Relaxed surfaces of Sr3La4O9 (Cc)

Miller indices refer to the conventional cell with roughly a = 11.9 Å, b = 7.3 Å, c = 13.5 Å, beta = 115.4°. A slab's termination, or an adsorbate's site, needn't be the most stable one. Unless it was free, the lattice is the bulk crystal's, which may come from another functional.

A (11-2) slab (40 La, 90 O and 30 Sr atoms), relaxed in r2SCAN with the first 63 atoms held:
160
Lattice="6.9297 0 0 -1.3703 15.3396 0 0 0 40.0159" pbc="T T F"
La 2.566 11.507 15.275
O 6.088 4.132 15.359
O 1.106 1.262 15.552
O 4.594 10.218 15.798
La 1.625 15.033 15.785
Sr 0.978 5.679 15.939
O 2.801 3.91 16.047
La -0.119 9.219 16.38
O 4.706 1.067 16.553
O -0.482 12.839 16.698
O 3.07 13.302 16.732
La 5.141 14.766 16.759
La 3.368 8.413 17.141
O 4.295 6.168 17.424
O 1.826 10.327 17.353
Sr 4.987 3.454 17.509
La 1.527 2.503 17.611
O 1.133 7.517 17.81
O 2.01 0.038 18.056
Sr 4.806 11.624 18.155
O 5.428 8.979 18.339
O 0.396 4.58 18.422
Sr 1.3 12.698 18.445
O 6.584 1.776 18.942
La 6.08 6.646 18.901
O 3.169 2.895 19.202
O 4.608 14.054 19.241
Sr 4.268 0.595 19.278
Sr 2.621 5.659 19.26
La 1.293 9.476 19.832
O -0.268 11.358 19.937
O 3.099 11.176 19.991
La -0.544 15.299 20.171
O 2.978 7.924 20.254
O 4.925 5.055 20.448
La -0.115 3.485 20.68
O 1.484 14.01 20.694
Sr 4.798 9.471 20.835
O -0.309 7.702 20.943
La 3.701 13.011 21.276
O 1.595 4.859 21.448
O 4.708 1.292 21.593
O 1.33 1.754 21.627
La 3.401 3.219 21.655
La 0.258 12.206 22.037
O 5.645 14.12 22.249
O 1.185 9.96 22.319
Sr 1.877 7.246 22.405
La 5.347 6.295 22.507
O 4.952 11.309 22.706
O 5.829 3.83 22.952
Sr 3.066 0.076 23.051
O 2.318 12.771 23.234
Sr 6.49 1.15 23.341
O 4.216 8.372 23.318
O 3.474 5.568 23.837
La 2.97 10.438 23.797
O 2.868 2.506 24.137
O 0.058 6.687 24.098
Sr 1.158 4.387 24.174
Sr -0.489 9.451 24.155
La 5.113 13.268 24.728
O 3.551 15.151 24.833
La -0.574 10.271 7.958
O 0.203 7.896 8.359
Sr 4.471 3.82 8.54
O -0.784 15.248 8.527
O 5.418 12.281 8.73
O 5.159 1.595 8.887
Sr 1.144 5.535 8.858
La 4.147 14.578 8.973
O 4.647 9.473 9.142
O 3.592 6.329 9.381
O 0.971 10.724 9.405
Sr 2.334 8.591 9.468
Sr 0.541 13.482 9.59
O 2.526 3.545 9.907
O 6.312 4.217 9.896
La 0.648 1.748 9.958
La 5.675 7.63 10.233
O 2.851 12.899 10.589
O 2.332 0.28 10.773
La 4.644 11.296 10.805
O 0.88 6.503 10.995
O 5.977 0.028 11.145
Sr 4.097 1.763 11.124
La 3.068 5.391 11.513
O -0.531 12.601 11.72
O 2.687 9.144 11.762
O -0.723 9.411 11.751
La 1.228 10.989 11.898
La -0.377 4.64 12.204
O 4.94 6.523 12.403
O 0.466 2.412 12.486
La 3.222 14.036 12.662
Sr -0.251 14.994 12.716
O 4.282 3.687 12.825
Sr 1.001 7.851 13.205
O 3.729 11.612 13.161
O 1.641 5.171 13.456
Sr 4.459 8.933 13.491
O 3.532 0.814 13.602
La 2.262 2.833 14.016
O 1.355 13.309 14.048
O 0.747 10.253 14.321
O 4.844 14.452 14.346
Sr 5.727 1.864 14.367
Sr -0.967 12.15 14.385
La 4.411 5.701 14.926
O 2.854 7.575 15.02
O 6.214 7.371 15.067
O -0.011 14.983 24.874
La 4.641 3.762 25.061
O -0.104 11.713 25.118
O 1.832 8.793 25.372
O 6.693 2.481 25.587
La 3.741 7.273 25.598
Sr 1.689 13.254 25.748
O 3.547 11.519 25.821
La 1.97 1.436 26.175
O 5.421 8.669 26.374
O 1.627 5.109 26.512
O 5.193 5.535 26.58
La 0.339 7.072 26.634
La 5.466 0.648 26.917
O 3.917 2.61 27.159
O 5.043 13.78 27.212
Sr 5.753 11.077 27.303
La 2.286 10.065 27.418
O 1.857 15.105 27.613
Sr -0.051 3.851 27.866
O 2.808 7.564 27.992
O 0.549 1.284 28.153
Sr 3.382 5.014 28.239
O 1.14 12.151 28.168
O 0.429 9.298 28.642
La -0.143 14.134 28.815
O 3.919 10.557 28.93
Sr 3.335 13.263 29.016
O -0.195 6.352 29.115
Sr 5.087 8.316 29.138
La 3.372 1.746 29.537
O 5.278 3.451 29.799
O 1.73 3.633 29.868
O 5.033 0.174 30.101
La 1.709 7.557 30.227
O 5.668 12.472 30.162
Sr -0.043 1.612 30.504
La 0.612 10.996 30.456
O 1.866 0.13 30.569
O 3.738 6.134 30.587
La 5.939 5.319 30.913
O 2.315 9.469 31.203
O 5.868 9.519 31.167
O 2.347 12.613 31.217
La 4.11 10.916 31.3
La 2.668 4.335 31.799
O 0.946 5.832 31.936
O 3.377 2.218 31.997
Sr 2.225 14.932 31.988

A (31-5) slab (40 La, 90 O and 30 Sr atoms), relaxed in r2SCAN with the first 45 atoms held:
160
Lattice="12.4241 0 0 -2.4566 17.2535 0 0 0 27.6127" pbc="T T F"
Sr 11.082 2.252 11.623
O 3.501 9.185 11.777
La 1.136 4.917 11.922
Sr -1.306 12.234 12.032
O 6.15 14.521 12.149
O 9.119 7.411 12.489
O 0.06 0.187 12.689
La 7.824 2.588 13.108
O 0.378 10.268 13.105
Sr 7.689 12.426 13.158
O 2.753 5.824 13.404
La 5.069 9.883 13.36
O 2.926 15.347 13.437
La 4.859 0.372 13.609
Sr 10.388 5.234 13.644
Sr 1.669 8.121 13.611
O 7.515 9.759 13.626
O 3.697 2.539 13.74
O 5.277 7.466 13.707
La 1.989 11.829 13.717
O 4.407 12.236 13.728
O 7.658 0.132 13.825
O 0.154 13.524 13.775
O 8.692 14.816 13.766
La -1.434 15.406 13.768
La 1.489 1.793 13.892
O 9.996 2.474 13.931
O 7.795 4.974 13.851
La 10.644 9.305 13.913
O 0.242 3.922 14.038
O -0.616 7.272 13.983
Sr 7.804 17.188 14.047
Sr 5.078 4.707 14.057
O 9.921 11.641 14.211
La 7.557 7.372 14.357
Sr 5.115 14.689 14.466
O 0.146 16.977 14.583
O 3.115 9.867 14.924
O 6.481 2.642 15.123
La 1.82 5.043 15.543
O 6.799 12.723 15.54
Sr 1.686 14.882 15.592
O 9.173 8.279 15.838
La -0.935 12.339 15.794
O 11.803 0.549 15.871
O 9.827 12.46 8.019
La 4.967 14.963 8.329
O 0.009 5.261 8.394
Sr 7.582 7.469 8.447
O 7.135 4.927 8.687
O 7.588 0.103 8.835
Sr 10.205 0.117 8.835
Sr 1.155 3.066 8.844
La 1.488 6.975 8.822
O 2.473 10.427 8.795
La 10.596 10.439 8.834
O 4.694 12.693 8.846
O 5.065 2.653 8.938
La 4.836 4.968 8.879
O 8.217 9.832 8.906
La 2.078 12.581 8.914
O 0.913 14.775 8.855
O 2.422 1.063 8.954
O 3.908 7.244 8.958
Sr 7.582 12.323 9.021
La -1.347 14.112 8.996
O 11.176 2.365 9.118
La 10.364 4.571 9.127
O -0.28 8.587 9.107
O 6.942 14.845 9.128
Sr 1.998 17.174 9.097
O 9.688 16.081 9.386
La 7.228 2.429 9.451
Sr 4.6 9.703 9.504
O 9.446 6.72 9.561
O -0.23 11.988 9.68
O 2.636 4.801 9.908
O 3.717 15.075 10.204
La 1.361 0.049 10.636
O 6.409 7.786 10.556
Sr 1.204 9.927 10.742
O 8.733 3.411 10.966
La 11.081 7.498 10.968
O 8.861 12.839 11.001
Sr 3.879 2.633 11.131
O 1.232 7.238 11.127
Sr 7.685 5.667 11.236
O 10.373 9.836 11.211
O 9.734 0.085 11.261
O 5.314 4.846 11.297
O 11.281 5.008 11.27
La 7.97 9.411 11.273
O 6.088 11.033 11.281
O 2.332 12.42 11.264
La 4.666 12.945 11.318
La 8.442 15.116 11.258
O 1.275 2.536 11.435
O -1.181 14.802 11.402
O 6.327 1.511 11.488
La 4.137 6.922 11.524
La 5.087 16.621 11.465
O 1.192 17.246 11.491
Sr 1.411 14.753 11.611
Sr 4.416 7.704 16.04
O 1.542 12.271 15.976
La 11.305 2.81 16.084
O -0.772 9.918 16.125
Sr 8.063 10.573 16.058
O -1.623 14.645 16.135
O 10.168 4.986 16.201
La 8.313 14.323 16.219
O 6.581 16.003 16.232
La 7.464 0.611 16.255
O 1.631 2.68 16.294
O 4.028 4.921 16.296
O 1.894 7.401 16.254
La 4.622 11.818 16.275
O 2.709 17.219 16.261
Sr 4.283 2.347 16.449
La 7.875 4.264 16.352
O 6.687 6.38 16.438
O 5.794 9.718 16.351
Sr -0.869 7.242 16.502
O 3.95 14.095 16.618
La 1.589 9.902 16.85
Sr -0.834 17.225 16.918
O 9.023 2.222 17.137
O 9.335 12.371 17.392
O 0.546 5.221 17.704
O 0.734 15.217 17.922
O 6.013 3.104 17.977
La 8.217 7.535 18.013
O 3.288 10.87 18.038
Sr 10.721 0.119 18.133
O 3.132 1.282 18.439
La 5.134 5.19 18.405
La 5.305 14.832 18.383
O 11.684 2.575 18.534
O 4.303 7.467 18.515
O -0.305 12.203 18.459
Sr 2.059 13.028 18.477
O 7.288 0.058 18.593
O 10.288 7.362 18.579
O 0.631 8.698 18.62
Sr 10.991 9.95 18.563
O 5.834 12.274 18.557
La -1.363 14.356 18.561
O 7.751 14.518 18.643
La 1.571 3.018 18.678
Sr 10.608 4.923 18.69
O 8.119 5.032 18.726
La 1.965 6.86 18.678
O 7.964 9.87 18.74
O -2.14 16.387 18.721
La 2.339 16.8 18.656
Sr 5.279 9.752 18.762
Sr 7.793 2.43 19.194
La 7.902 12.258 19.16
O 3.035 4.762 19.312
O 3.312 14.878 19.491

A (312) slab (40 La, 90 O and 30 Sr atoms), relaxed in r2SCAN with the first 49 atoms held:
160
Lattice="12.4241 0 0 2.2947 17.0413 0 0 0 27.6567" pbc="T T F"
O 13.157 11.493 11.621
Sr 2.729 16.912 11.65
O 9.953 4.073 11.682
O 2.355 5.209 11.732
La 3.698 7.224 11.67
La 7.154 4.29 11.921
Sr 12.265 9.123 11.853
O 14.262 14.531 11.956
O 1.674 2.028 12.107
La 9.738 1.697 12.167
Sr 9.55 11.593 12.276
O 4.63 9.366 12.442
O 7.617 16.299 12.75
O 8.54 6.299 13.008
La 3.784 4.012 13.344
O 11.381 13.431 13.333
La 6.101 11.295 13.461
La 3.449 13.925 13.519
O 11.318 0.888 13.741
Sr 0.952 6.283 13.793
O 1.261 8.792 13.893
O 2.972 11.584 13.913
O 5.867 13.917 13.926
Sr 12.579 15.613 13.918
Sr 6.552 1.425 13.95
O 12.29 3.976 14.024
La 9.434 8.419 13.995
O 10.996 10.286 14.026
La 12.949 11.85 14.037
O 3.731 16.313 14.042
O 3.95 1.648 14.146
O 5.991 4.167 14.089
La 10.118 4.799 14.135
O 3.669 6.49 14.059
O 7.154 9.069 14.086
Sr 9.149 14.487 14.115
O 8.775 2.784 14.197
Sr 6.262 6.698 14.318
La 1.15 1.865 14.386
O 8.259 12.106 14.421
La 6.029 16.313 14.632
O 10.389 16.645 14.572
Sr 3.546 9.168 14.74
O 11.051 6.941 14.907
O 14.038 13.875 15.214
O 2.537 3.875 15.473
La 10.204 1.587 15.808
O 5.378 11.006 15.798
La 12.521 8.87 15.926
O 5.219 4.193 8.284
O 8.227 11.289 8.346
O 8.848 1.34 8.644
La 0.77 1.773 8.604
La 3.387 8.878 8.571
La 5.653 16.282 8.815
O 3.112 16.455 8.79
Sr 6.301 6.279 8.95
La 9.01 13.31 9.029
La 12.359 16.637 9.015
O 2.897 1.587 9.079
Sr 6.506 2.369 9.113
Sr 9.917 3.521 9.144
O 1.036 3.996 9.086
O 10.997 5.692 9.071
O 11.903 8.901 9.133
O 3.195 11.215 9.1
Sr 12.977 11.209 9.104
O 3.27 6.628 9.166
La 9.622 9.631 9.179
O 13.282 13.649 9.153
O 6.56 13.988 9.19
O 10.562 15.18 9.209
Sr 5.967 11.444 9.331
O 5.333 8.95 9.387
La 3.417 4.173 9.526
La 12.96 6.656 9.457
O 8.261 7.782 9.45
O 5.357 0.067 9.635
Sr 3.08 13.983 9.733
O 7.859 4.573 9.765
O 10.632 11.852 9.919
O 11.472 1.658 10.213
O 2.164 8.821 10.558
La 9.696 6.471 10.771
La 12.047 13.793 10.993
O 5.002 15.899 10.952
La 9.388 16.417 10.955
O 4.902 3.318 11.323
Sr 6.928 8.697 11.36
O 8.944 13.995 11.379
O 11.931 16.421 11.359
Sr 3.877 1.083 11.525
Sr 12.623 3.866 11.454
O 5.847 6.388 11.536
La 3.052 10.862 11.527
O 7.214 11.262 11.455
O 7.451 1.7 11.626
O 12.067 6.649 11.601
O 9.675 9.017 11.636
O 4.538 12.752 11.561
La 6.532 14.227 11.578
La 9.883 11.542 16.072
Sr 7.358 3.878 16.217
Sr 6.55 13.199 16.334
O 7.502 15.534 16.331
O 7.605 6.376 16.417
O 12.324 11.457 16.352
Sr 2.885 16.089 16.39
O 6.299 1.61 16.534
O 10.019 3.997 16.53
La 3.432 5.968 16.479
O 9.453 9.188 16.457
La 6.937 9.422 16.514
Sr 3.117 12.025 16.461
O 10.069 13.916 16.527
O 12.425 1.775 16.558
La 4.064 2.367 16.582
Sr 12.646 4.276 16.613
O 1.156 6.668 16.592
O 4.916 7.932 16.565
O 12.788 16.305 16.612
O 2.791 0.353 16.683
La 9.87 16.458 16.892
O 2.28 9.708 16.959
O 4.334 14.163 17.001
La 12.45 13.926 17.118
Sr 9.961 6.674 17.179
O 4.977 4.51 17.46
O 7.811 11.474 17.705
O 8.971 1.391 18.024
La 6.45 16.231 18.34
O 11.995 8.588 18.416
La 3.931 9.017 18.428
O 14.17 13.028 18.415
O 1.792 4.208 18.512
O 11.444 5.339 18.637
La 6.794 6.398 18.555
Sr 1.218 1.692 18.741
Sr 12.9 10.937 18.671
La 9.937 3.582 18.939
La 13.246 6.599 18.91
O 6.213 9.25 18.874
Sr 9.703 9.469 18.914
O 10.664 11.711 18.866
O 11.387 15.173 18.859
O 2.832 16.204 18.92
O 8.565 16.462 18.893
O 4.055 1.815 18.991
Sr 6.601 1.883 18.993
O 7.617 4.169 18.986
Sr 9.448 13.777 18.969
La 12.894 16.92 19.014
O 3.292 6.818 19.055
O 8.648 7.313 19.082
O 4.268 11.467 19.089
La 3.692 13.98 19.122
O 6.277 13.857 19.252
Sr 3.792 4.29 19.518
La 6.414 11.512 19.5
O 11.351 1.951 19.708

A (113) slab (32 La, 72 O and 24 Sr atoms), relaxed in r2SCAN with the first 50 atoms held:
128
Lattice="6.9279 0 0 0.277 24.7927 0 0 0 27.7449" pbc="T T F"
Sr 2.93 8.02 11.796
La 6.79 15.1 11.804
Sr 4.393 19.056 11.799
La 5.672 4.708 11.957
La 0.623 0.576 12.082
O 0.378 3.061 12.121
La 2.144 21.918 12.1
O 1.933 13.825 12.203
Sr 1.291 11.29 12.317
La 4.027 1.521 12.468
La 4.704 12.298 12.461
O 3.335 24.007 12.478
O 4.615 9.761 12.57
La 3.307 15.752 12.717
La 6.396 8.215 12.834
Sr 0.9 18.592 12.822
Sr 2.209 4.662 12.922
Sr 5.582 22.717 12.862
O 6.059 20.324 13.218
O 6.955 6.035 13.584
O 5.729 0.552 13.739
O 5.254 14.614 13.678
O 2.671 20.212 13.663
O 1.464 9.171 13.849
O 1.095 16.176 13.801
O 4.541 3.61 13.896
O 3.319 6.713 13.9
O 4.201 17.627 14.036
O 2.141 1.528 14.065
O 6.517 11.885 14.129
O 0.968 22.897 14.072
O 3.146 11.903 14.327
Sr 6.768 2.615 14.834
La 3.701 9.694 14.842
Sr 1.303 13.65 14.837
La 2.859 24.095 14.995
La 5.982 16.512 15.138
La 4.738 19.964 15.12
O 5.771 8.42 15.241
O 4.493 22.449 15.159
Sr 5.129 5.885 15.356
La 1.615 6.893 15.499
O 0.245 18.602 15.516
La 1.214 20.909 15.507
O 1.526 4.355 15.608
La 0.217 10.347 15.755
La 3.307 2.81 15.872
Sr 4.739 13.186 15.86
Sr 2.492 17.311 15.901
Sr 6.324 24.049 15.96
O 3.179 4.138 8.242
O 1.167 12.415 8.202
O 4.011 14.724 8.226
O 2.518 18.477 8.233
O 6.484 8.843 8.369
O 5.515 22.832 8.435
Sr 5.998 13.514 8.82
La 3.226 20.525 8.784
O 1.923 22.398 8.81
La 1.358 10.378 8.937
Sr 0.456 24.278 8.855
La 4.752 2.759 9.036
O 2.763 8.176 9.016
Sr 4.262 16.926 9.027
La 3.83 6.191 9.084
O 5.473 19.208 9.208
O 6.121 4.545 9.435
La 0.395 7.127 9.435
La 2.544 13.766 9.546
O 0.559 15.346 9.533
La 0.815 17.737 9.528
La 6.526 21.247 9.647
Sr 1.475 3.442 9.845
Sr 3.851 23.857 9.811
O 1.822 0.988 10.044
Sr 4.959 9.862 9.982
O 5.325 0.92 10.372
O 3.018 11.373 10.37
O 1.522 20.005 10.602
O 2.087 5.848 10.652
O 6.353 11.729 10.679
O 5.242 6.997 10.894
O 4.257 21.518 10.87
O 3.821 3.437 11.029
O 0.729 8.877 10.981
O 4.652 14.322 11.007
O 2.695 17.228 11.045
O 0.327 23.203 11.144
O 6.237 17.34 11.45
O 2.989 14.963 16.184
O 2.219 9.112 16.557
O 3.757 0.433 16.725
O 5.234 3.727 16.766
O 4.864 10.824 16.816
O 6.368 14.936 16.753
O 2.946 19.86 16.793
O 1.709 22.93 16.825
O 0.139 1.353 16.938
O 0.955 12.373 17.059
O 3.598 6.492 17.234
O 6.216 20.879 17.151
O 0.1 6.473 17.421
Sr 5.334 8.357 17.831
Sr 4.13 22.439 17.804
O 4.85 17.448 18.017
La 6.81 18.685 18.011
La 0.675 4.284 18.094
La 1.547 14.468 18.085
La 2.659 10.878 18.239
O 1.589 17.045 18.198
O 2.895 2.814 18.268
Sr 1.849 0.514 18.378
La 5.281 1.453 18.42
O 0.447 9.809 18.622
O 3.696 13.241 18.593
O 6.091 23.89 18.559
La 5.009 15.141 18.659
La 4.092 4.798 18.822
Sr 1.881 7.715 18.863
Sr 5.985 11.664 18.947
Sr 3.048 18.78 18.973
La 0.733 22.203 19.005
O 3.746 9.351 19.34
O 5.964 3.299 19.48
O 2.081 5.387 19.535
O 6.684 14.026 19.51
O 1.007 19.917 19.514
O 2.613 23.206 19.486

A (51-3) slab (40 La, 90 O and 30 Sr atoms), relaxed in r2SCAN with the first 64 atoms held:
160
Lattice="12.6843 0 0 -5.1615 18.451 0 0 0 27.9172" pbc="T T F"
O 0.87 14.943 11.749
O -0.083 5.243 11.919
La 10.853 0.067 11.983
O 3.744 14.262 11.989
La 4.415 7.63 12.166
O 6.755 13.608 12.225
Sr 1.652 0.415 12.279
O 2.217 2.858 12.295
O 4.389 5.311 12.333
O 0.045 11.926 12.451
Sr 2.747 16.766 12.468
O 10.6 3.169 12.607
Sr 7.89 8.602 12.628
O -3.075 12.929 12.55
La -3.983 15.2 12.723
O 6.115 2.86 12.834
O 6.45 10.597 12.796
La 10.247 5.588 12.92
Sr -0.657 16.64 13.028
O 8.582 0.816 13.08
O 4.144 0.75 13.448
La 0.996 6.918 13.367
O -0.029 9.057 13.412
O 2.996 11.371 13.359
La 1.782 13.366 13.408
O 12.324 0.866 13.79
Sr 6.802 5.256 13.756
O 9.536 10.162 13.807
Sr 0.307 3.367 13.874
La 3.765 3.499 13.934
La 5.264 14.544 13.906
O 5.149 16.914 13.878
O 2.966 8.323 13.979
O -3.148 17.075 14.149
O 5.841 7.643 14.218
La 7.788 11.899 14.213
La 6.512 1.011 14.395
O 8.851 6.988 14.454
Sr -1.413 12.247 14.509
O -0.848 14.69 14.525
O 1.324 17.143 14.563
O 2.141 5.307 14.68
Sr 4.844 10.147 14.698
O -0.979 6.31 14.78
O 7.535 15.001 14.837
Sr 9.986 1.983 14.858
O 8.546 3.977 15.026
La -1.887 8.581 14.953
O 3.05 14.691 15.064
La 7.181 17.419 15.15
Sr 1.439 10.021 15.258
O 5.517 12.648 15.31
La 3.093 0.299 15.597
O 2.067 2.438 15.641
O 5.092 4.752 15.588
La 3.878 6.747 15.638
O 1.079 12.582 15.678
O 11.632 3.543 16.036
O -3.426 12.698 16.02
Sr 3.737 17.088 15.986
La 7.361 7.925 16.136
O 7.245 10.295 16.108
Sr -2.758 15.199 16.104
La 0.7 15.331 16.164
O -2.167 16.319 8.044
Sr -2.571 14.074 8.156
Sr 8.706 3.541 8.414
O 7.447 5.449 8.54
Sr 0.024 11.48 8.827
O 1.803 16.345 8.793
La 2.084 2.035 8.95
O -0.166 14.056 9.107
O 0.908 3.915 9.161
La -0.421 16.646 9.438
O 10.359 5.074 9.451
O 8.184 14.452 9.547
Sr 2.846 18.41 9.503
La 6.073 9.484 9.555
O 6.117 11.722 9.617
Sr -3.829 16.958 9.614
O 3.846 3.248 9.678
O -2.208 12.076 9.694
O 6.932 2.467 9.848
La 8.647 6.731 9.889
La 2.137 14.326 9.871
O 9.777 1.881 9.996
O -0.024 9.471 10.043
O 3.212 0.255 10.089
Sr -0.313 6.987 10.144
O 1.98 12.003 10.072
O 0.324 1.141 10.222
Sr 5.813 4.775 10.165
O 8.238 9.682 10.318
La 11.725 3.309 10.388
Sr 5.923 15.128 10.488
La 8.158 12.216 10.553
O 4.436 17.095 10.704
O 6.35 7.442 10.758
O 4.148 9.581 10.808
Sr 2.337 4.822 10.916
La 4.92 1.579 11.089
O 0.977 18.051 11.141
O -2.118 15.809 11.232
O 1.988 7.352 11.28
La -1.131 13.557 11.28
O 10.304 7.501 11.542
La 1.739 10.023 11.541
Sr -1.869 9.977 11.552
Sr 4.691 11.89 11.594
O 7.395 16.799 11.645
La 8.352 2.752 11.735
O 8.16 5.177 11.683
O 5.015 1.61 16.371
O -0.987 10.412 16.381
La 9.833 5.31 16.586
La 3.403 12.795 16.56
O 10.866 0.347 16.728
O 7.824 0.988 16.661
Sr 0.676 5.652 16.723
O 3.474 10.453 16.752
O -0.725 17.19 16.835
Sr 6.914 3.512 16.895
O 1.175 8.087 16.887
O -4.098 18.119 16.954
La 0.2 1.954 17.1
O 9.65 8.368 17.066
Sr 6.864 13.751 17.135
O 5.521 15.813 17.236
La 9.338 10.792 17.308
O 7.469 5.913 17.446
O 5.327 8.105 17.429
Sr 3.411 3.672 17.564
O 2.068 16.633 17.722
La 5.951 0.036 17.81
O -1.282 14.095 17.834
O 3.412 6.126 17.914
La 0.027 12.128 17.9
Sr -0.792 8.584 18.243
Sr 5.894 10.688 18.235
O -1.165 6.039 18.296
La 2.951 8.726 18.281
O 9.645 3.571 18.379
O 0.973 3.789 18.393
O 8.35 15.229 18.432
La 9.618 1.155 18.532
O 2.005 13.397 18.54
La 6.917 17.107 18.538
O 4.699 12.833 18.598
O 7.959 12.121 18.712
O 5.445 3.967 18.783
La 5.645 6.109 18.8
Sr 3.762 15.401 18.92
O 1.39 10.43 19.133
O -1.887 11.497 19.082
O 11.707 1.717 19.196
La -3.008 13.529 19.285
La -1.035 4.076 19.432
O 4.858 17.491 19.529
O 4.205 10.007 19.832
La 3.007 11.82 19.966

A (311) slab (32 La, 72 O and 24 Sr atoms), relaxed in r2SCAN with the first 51 atoms held:
128
Lattice="12.4241 0 0 -3.7086 14.8227 0 0 0 27.8905" pbc="T T F"
Sr 6.262 7.074 11.879
Sr 3.546 9.579 11.885
O -0.134 4.34 12.042
La 10.118 5.17 12.014
O 5.991 4.539 12.074
O 11.318 1.248 12.276
Sr 6.552 1.812 12.393
O 8.775 3.194 12.411
O -1.373 7.411 12.42
O 3.95 2.065 12.55
O 5.378 11.568 12.622
La 1.15 2.319 12.749
La -2.554 12.086 12.723
Sr 6.575 13.816 12.836
O -2.272 14.527 12.841
La 0.097 9.483 13.103
O -0.136 12.145 13.126
Sr 3.146 12.739 13.217
O 8.094 0.12 13.309
La 0.026 14.625 13.423
O 2.537 4.481 13.487
O 9.392 9.843 13.501
La 6.946 10.126 13.579
O 4.993 8.582 13.828
O 7.682 7.086 13.945
O 2.255 10.442 13.914
La 3.431 6.735 14.108
O 1.151 7.391 14.09
La 10.204 2.281 14.198
Sr 7.373 4.595 14.264
O 8.035 12.318 14.403
O 10.09 4.844 14.492
Sr 0.258 5.092 14.713
Sr 9.967 7.598 14.718
La 4.115 3.189 14.848
O 6.287 2.359 14.875
O -0.012 2.558 14.908
O 1.606 14.09 15.109
O 2.772 1.213 15.244
Sr -3.16 14.654 15.227
O 5.047 5.43 15.253
O 10.37 0.083 15.383
O -0.625 9.586 15.455
La 7.571 0.337 15.583
La 3.867 10.104 15.557
Sr 0.572 11.835 15.669
O 4.148 12.546 15.675
La 6.518 7.502 15.937
O 6.285 10.164 15.96
Sr 9.567 10.758 16.05
O -1.618 12.961 16.142
O 2.271 8.459 8.067
O 4.39 12.539 8.431
La 2.981 10.686 8.478
O 7.587 10.894 8.57
O 0.682 11.127 8.649
La 9.871 6.245 8.671
O 9.755 8.538 8.833
Sr 7.013 8.616 8.863
Sr -2.597 11.424 9.018
Sr 0.056 8.824 9.054
O 5.937 6.284 9.226
La 3.648 7.111 9.163
O -0.619 6.388 9.521
O 4.682 9.367 9.549
Sr 0.304 4.044 9.571
O 10.091 3.976 9.574
O 4.927 3.156 9.718
O 2.265 5.318 9.807
La 6.851 4.197 9.881
O -1.269 13.625 9.852
La 3.667 14.039 9.888
Sr 3.72 1.052 10.089
O 7.551 1.676 10.059
La 6.207 11.658 10.071
O 5.891 14.252 10.436
O 1.499 2.082 10.464
Sr -3.309 14.661 10.526
La 9.708 1.857 10.585
O 8.623 6.408 10.602
La 0.449 12.185 10.644
O 2.868 11.846 10.709
O -1.462 10.554 11.016
O 8.324 12.448 11.072
O 1.259 8.979 11.195
La 3.72 4.306 11.327
La 9.481 8.717 11.284
O 7.203 9.268 11.299
O 1.555 14.405 11.452
Sr 0.973 6.585 11.566
O 3.719 6.872 11.71
La 6.467 12.64 16.284
O 3.367 7.873 16.361
La 0.901 8.192 16.378
O 8.981 2.48 16.484
O -0.953 6.624 16.718
O 8.673 8.417 16.712
O 1.622 5.082 16.785
La 4.202 0.259 17.049
Sr 1.346 2.638 17.005
La 9.895 4.767 17.069
O 1.82 10.366 17.241
O 4.123 2.868 17.268
Sr 6.598 2.975 17.345
O 7.493 5.285 17.255
Sr 3.878 5.481 17.542
O 6.31 0.558 17.592
O 0.456 0.366 17.667
La 10.591 1.121 17.665
O 8.22 11.992 17.748
O 5.51 14.191 17.898
O -0.811 3.475 18.045
Sr 3.522 12.829 18.161
O 5.734 7.527 18.308
La -2.287 13.069 18.292
O 0.363 12.993 18.384
La 10.228 8.28 18.466
Sr 6.832 9.987 18.483
O -1.598 10.708 18.486
O 4.535 10.725 18.621
La 0.477 5.741 18.69
O 0.253 8.363 18.812
Sr 3.539 8.542 18.768
La 0.518 10.722 19.035
O 9.729 6.039 19.06
O 2.484 6.282 19.291
La 7.472 6.457 19.38
O 8.25 8.425 19.751
